Relaxed structures: C2/c SrGeO3(100) on I4/mcm BaTe2(101)

1 cell of SrGeO3(100) on 2 of BaTe2(101), with [010] along [010]; the film is strained by +2.0% and −0.3% in the plane and −0.5% along its normal. The learned potential PET-MAD placed the film on the substrate, for up to three pairs of terminations. DFT then relaxed up to 6 Å on each side of the interface, with the rest of the substrate held and the rest of the film rigid, and the same atoms of each slab alone.

The interface (16 Ba, 24 Ge, 72 O, 24 Sr and 32 Te atoms), relaxed in r2SCAN+rVV10:
168
Lattice="3.8305 6.1039 0 -9.7266 6.1039 0 0 0 60.48" pbc="T T F"
Te -2.625 5.856 7.676
Te -5.573 11.96 7.676
Ba -2.439 2.072 8.405
Ba -5.387 8.176 8.405
Te -5.016 4.545 8.824
Te 1.762 4.545 8.824
Te -0.224 3.308 10.67
Te -3.172 9.412 10.67
Ba -9.409 5.922 11.142
Ba -2.631 5.922 11.142
Te -6.034 6.913 11.785
Te 0.745 6.913 11.785
Te -3.098 3.11 13.376
Te -6.047 9.214 13.376
Ba -6.488 4.071 14.01
Ba 0.291 4.071 14.01
Te -8.828 6.705 14.644
Te -2.049 6.705 14.644
Te -4.148 5.691 16.181
Te 2.631 5.691 16.181
Ba -3.54 2.221 16.815
Ba -6.488 8.325 16.815
Te -0.15 3.183 17.449
Te -3.098 9.287 17.449
Te -6.929 5.514 18.986
Te -0.15 5.514 18.986
Ba -0.592 0.371 19.62
Ba -3.54 6.475 19.62
Te -2.931 3.005 20.254
Te -5.879 9.109 20.254
Te -7.979 8.095 21.792
Te -1.2 8.095 21.792
Ba -7.37 4.625 22.426
Ba -0.592 4.625 22.426
Te -3.981 5.587 23.06
Te 2.798 5.587 23.06
Te -1.024 1.851 24.583
Te -3.963 7.864 24.636
Ba -4.421 2.827 25.215
Ba -7.332 8.804 25.344
Te -6.767 5.396 25.852
Te -0.334 5.485 26.023
Te -2.999 5.679 26.858
Te -4.845 10.156 27.417
Ba 2.683 6.677 27.921
Te -3.465 3.365 28.534
Te 1.528 2.576 28.689
Ba -6.192 5.789 29.327
Sr -0.845 5.026 29.872
O 1.272 6.523 30.082
O -4.606 7.687 30.159
Ge -3.238 7.928 31.145
O -1.863 6.853 31.23
O -2.467 9.574 31.213
Ge 2.075 5.624 31.325
O -6.077 11.091 31.428
O 0.962 4.241 31.521
Sr -3.659 2.359 31.814
Sr -6.564 8.576 31.761
O -6.76 6.118 32.026
O -1.634 3.726 32.122
Ge -6.107 4.639 32.595
Ge -0.061 3.54 32.796
O 1.83 6.662 32.776
O -4.012 7.759 32.779
O -4.494 4.38 33.163
O 0.85 2.204 33.361
Sr -2.477 5.81 33.675
Sr -9.139 5.897 33.672
O -3.283 10.271 34.002
O -0.003 4.727 34.149
O -0.342 7.454 34.214
Ge -4.248 8.763 34.235
O -5.874 9.333 34.173
Ge 0.915 6.275 34.281
O 2.167 5.887 35.384
O -3.383 7.878 35.422
Sr -4.975 3.217 35.609
Sr 1.804 3.219 35.609
O -2.708 4.695 35.827
O -8.313 6.569 35.861
Ge -1.837 3.788 36.99
O -5.799 5.099 37.047
Ge -7.075 6.25 37.001
O -0.215 3.223 37.055
O -6.195 7.812 37.144
O -2.853 2.312 37.155
Sr -0.763 0.53 37.535
Sr -3.691 6.697 37.523
O -1.648 7.989 37.913
O -6.978 10.327 37.892
O -1.99 4.765 38.497
O -7.998 5.949 38.519
Ge -0.051 7.828 38.512
Ge -6.104 8.989 38.504
O 0.826 6.49 39.122
O -4.507 8.826 39.103
Sr -6.293 4.012 39.489
Sr 0.503 4.08 39.483
O -3.79 2.902 39.871
O -7.135 8.403 39.859
O -0.045 1.382 39.959
Ge -2.911 4.466 40.017
O -4.188 5.613 39.965
Ge -8.149 6.925 40.026
O -1.673 4.145 41.156
O -7.279 6.019 41.188
Sr -2.064 1.393 41.406
Sr -5.013 7.495 41.406
O -2.746 8.973 41.624
O 1.375 4.743 41.658
Ge 2.613 4.424 42.797
Ge -1.875 8.066 42.786
O -5.838 9.377 42.844
O 3.493 5.986 42.941
O -0.253 7.501 42.852
O -2.891 6.59 42.952
Sr -0.801 4.808 43.331
Sr -7.56 4.871 43.32
O -1.12 2.397 43.689
O -5.516 6.163 43.709
Ge -0.246 1.059 44.301
O 1.69 4.123 44.315
Ge -3.92 6.003 44.308
O -2.028 9.043 44.294
O -3.043 4.664 44.919
O -8.376 7 44.9
Sr -3.366 2.254 45.279
Sr -6.332 8.29 45.285
O 2.553 6.577 45.656
O -3.828 7.18 45.668
Ge 1.539 5.099 45.822
O -0.084 5.66 45.756
Ge -2.949 8.744 45.814
O -4.227 9.891 45.762
O 2.409 4.193 46.985
O -1.711 8.423 46.953
Sr -8.882 5.669 47.203
Sr -2.103 5.671 47.203
O -6.615 7.147 47.421
O -2.494 2.917 47.454
Ge -1.238 2.632 48.585
O -4.136 5.613 48.599
Ge -5.752 6.223 48.567
O 0.013 1.451 48.656
O -0.407 4.211 48.735
O -6.722 4.722 48.825
Sr -4.583 2.972 49.087
Sr -7.624 9.262 49.215
O -1.2 6.718 49.53
O -5.521 10.485 49.582
O -2.191 2.406 50.078
Ge -0.273 5.376 50.126
O -5.801 7.204 50.066
Ge -3.942 10.28 50.178
O 1.389 5.321 50.462
Sr -3.397 6.476 50.889
O -3.071 8.944 50.875
Sr -0.544 0.566 51.12
O -1.383 4.848 51.442
O -8.035 8.052 51.47
O -3.897 3.931 51.602
O -7.633 5.335 51.562
Ge -6.752 6.956 51.59
Ge -2.257 3.289 51.664
O -1.685 2.123 52.728
O -5.462 6.511 52.66
Sr -5.837 4.113 52.78

The strained slab of C2/c SrGeO3(100) alone (24 Ge, 72 O and 24 Sr atoms), relaxed in r2SCAN+rVV10:
120
Lattice="3.8305 6.1039 0 -9.7266 6.1039 0 0 0 35.84" pbc="T T F"
Sr -0.943 5.276 6.556
O -4.552 8.151 6.628
O 1.042 6.648 6.684
O -1.949 6.949 7.75
Ge -3.246 8.142 7.687
O 0.949 4.187 7.792
Ge 2.012 5.691 7.756
O -2.244 9.622 7.887
O -6.155 11.138 7.859
Sr -6.449 8.524 8.238
Sr -3.718 2.402 8.45
O -1.633 3.739 8.416
O -6.838 6.226 8.858
Ge -0.065 3.554 9.146
Ge -6.059 4.754 9.195
O 1.816 6.637 9.29
O -4.054 7.827 9.284
O 0.81 2.236 9.777
O -4.447 4.495 9.788
Sr -9.091 5.913 10.119
Sr -2.523 5.921 10.253
O -0.078 4.762 10.473
O -3.226 10.246 10.586
O -0.359 7.476 10.723
O -5.88 9.398 10.678
Ge 0.876 6.264 10.771
Ge -4.265 8.8 10.769
O 2.042 5.843 11.94
O -3.423 7.843 11.921
Sr -5.004 3.236 12.122
Sr 1.775 3.238 12.122
O -2.737 4.714 12.34
O -8.342 6.588 12.374
Ge -1.867 3.807 13.503
Ge -7.105 6.269 13.513
O -0.244 3.242 13.568
O -5.829 5.118 13.56
O -2.882 2.331 13.668
O -6.224 7.832 13.657
Sr -0.793 0.549 14.047
Sr -3.721 6.716 14.036
O -1.677 8.008 14.425
O -7.007 10.346 14.405
O -2.019 4.784 15.01
O -8.027 5.968 15.031
Ge -0.08 7.847 15.024
Ge -6.134 9.008 15.017
O 0.796 6.509 15.635
O -4.537 8.845 15.616
Sr -6.323 4.031 16.001
Sr 0.473 4.099 15.995
O -3.819 2.921 16.384
O -7.165 8.422 16.372
O -0.075 1.401 16.472
Ge -2.94 4.485 16.53
O -4.218 5.632 16.478
Ge -8.178 6.944 16.538
O -1.702 4.164 17.669
O -7.308 6.038 17.701
Sr -2.094 1.412 17.919
Sr -5.043 7.514 17.919
O -2.775 8.992 18.137
O 1.346 4.762 18.17
Ge 2.583 4.443 19.31
Ge -1.905 8.085 19.299
O -0.283 7.52 19.365
O -5.867 9.396 19.357
O 3.464 6.005 19.454
O -2.92 6.609 19.465
Sr -0.831 4.827 19.844
Sr -7.589 4.89 19.833
O -1.149 2.417 20.202
O -5.546 6.182 20.222
Ge -0.276 1.078 20.813
O 1.661 4.142 20.828
Ge -3.949 6.021 20.821
O -2.058 9.062 20.806
O -3.072 4.683 21.431
O -8.406 7.019 21.413
Sr -3.395 2.273 21.792
Sr -6.361 8.309 21.798
O 2.523 6.596 22.169
O -3.858 7.199 22.18
Ge 1.51 5.118 22.335
O -0.113 5.679 22.268
Ge -2.979 8.763 22.327
O -4.256 9.91 22.275
O 2.38 4.212 23.498
O -1.741 8.442 23.466
Sr -8.912 5.688 23.715
Sr -2.132 5.69 23.715
O -6.644 7.166 23.933
O -2.523 2.936 23.967
Ge -1.267 2.651 25.098
O -4.165 5.632 25.112
Ge -5.782 6.242 25.08
O -0.016 1.47 25.169
O -0.437 4.23 25.248
O -6.752 4.741 25.338
Sr -4.613 2.991 25.6
Sr -7.653 9.281 25.728
O -1.229 6.737 26.042
O -5.55 10.504 26.095
O -2.221 2.425 26.591
Ge -0.303 5.395 26.639
O -5.831 7.223 26.578
Ge -3.971 10.299 26.691
O 1.36 5.34 26.975
Sr -3.427 6.495 27.402
O -3.101 8.963 27.387
Sr -0.573 0.585 27.633
O -1.413 4.867 27.955
O -8.065 8.071 27.982
O -3.926 3.95 28.115
O -7.662 5.354 28.075
Ge -6.782 6.975 28.103
Ge -2.286 3.308 28.177
O -1.714 2.142 29.24
O -5.492 6.53 29.172
Sr -5.867 4.132 29.293
